Relaxed crystal structures

BaHfSe3 (Pnma), relaxed in r2SCAN:
{"group": "Pnma", "cell": {"a": 7.437, "b": 10.395, "c": 7.247}, "sites": [["Ba", "4c", 0.0621, 0.25, 0.0157], ["Hf", "4b", 0, 0, 0.5], ["Se", "4c", 0.9969, 0.25, 0.5693], ["Se", "8d", 0.2046, 0.9644, 0.7965]]}

BaCu2Se2 (I4/mmm), no spin, relaxed in r2SCAN:
{"group": "I4/mmm", "cell": {"a": 4.039, "c": 13.188}, "sites": [["Ba", "2a", 0, 0, 0], ["Cu", "4d", 0, 0.5, 0.25], ["Se", "4e", 0, 0, 0.3621]]}

BaIr2Se4 (P21/m), relaxed in r2SCAN:
{"group": "P2_1/m", "cell": {"a": 6.625, "b": 7.621, "c": 7.454, "beta": 107.47}, "sites": [["Ba", "2e", 0.6926, 0.25, 0.5091], ["Ir", "2a", 0, 0, 0], ["Ir", "2e", 0.5072, 0.25, 0.0049], ["Se", "4f", 0.3907, -0.0004, 0.1703], ["Se", "2e", 0.9023, 0.25, 0.1761], ["Se", "2e", 0.1201, 0.25, 0.8296]]}

BaTa2Se4 (Pmm2), no spin, relaxed in r2SCAN:
{"group": "Pmm2", "cell": {"a": 7.043, "b": 8.144, "c": 6.12}, "sites": [["Ba", "1b", 0, 0.5, 0.02], ["Ba", "1d", 0.5, 0.5, 0.6294], ["Ta", "1a", 0, 0, -0.0021], ["Ta", "1c", 0.5, 0, -0.0123], ["Ta", "2e", 0.2542, 0, 0.4889], ["Se", "2g", 0, 0.2003, 0.3361], ["Se", "2h", 0.5, 0.2027, 0.3113], ["Se", "4i", 0.2489, 0.2012, 0.8238]]}

BaTa2Se4 (Cmm2), relaxed in r2SCAN:
{"group": "Cmm2", "cell": {"a": 7.043, "b": 16.324, "c": 6.118}, "sites": [["Ba", "2a", 0, 0, 0.02], ["Ba", "2b", 0, 0.5, 0.6315], ["Ta", "4e", 0, 0.2485, 0.9987], ["Ta", "4c", 0.25, 0.25, 0.4951], ["Se", "4e", 0, 0.1488, 0.3386], ["Se", "4e", 0, 0.3499, 0.3208], ["Se", "8f", 0.2518, 0.1496, 0.83]]}

BaPt3Se4 (Pm-3n), no spin, relaxed in r2SCAN:
{"group": "Pm-3n", "cell": {"a": 7.122}, "sites": [["Ba", "2a", 0, 0, 0], ["Pt", "6c", 0.25, 0, 0.5], ["Se", "8e", 0.25, 0.25, 0.25]]}
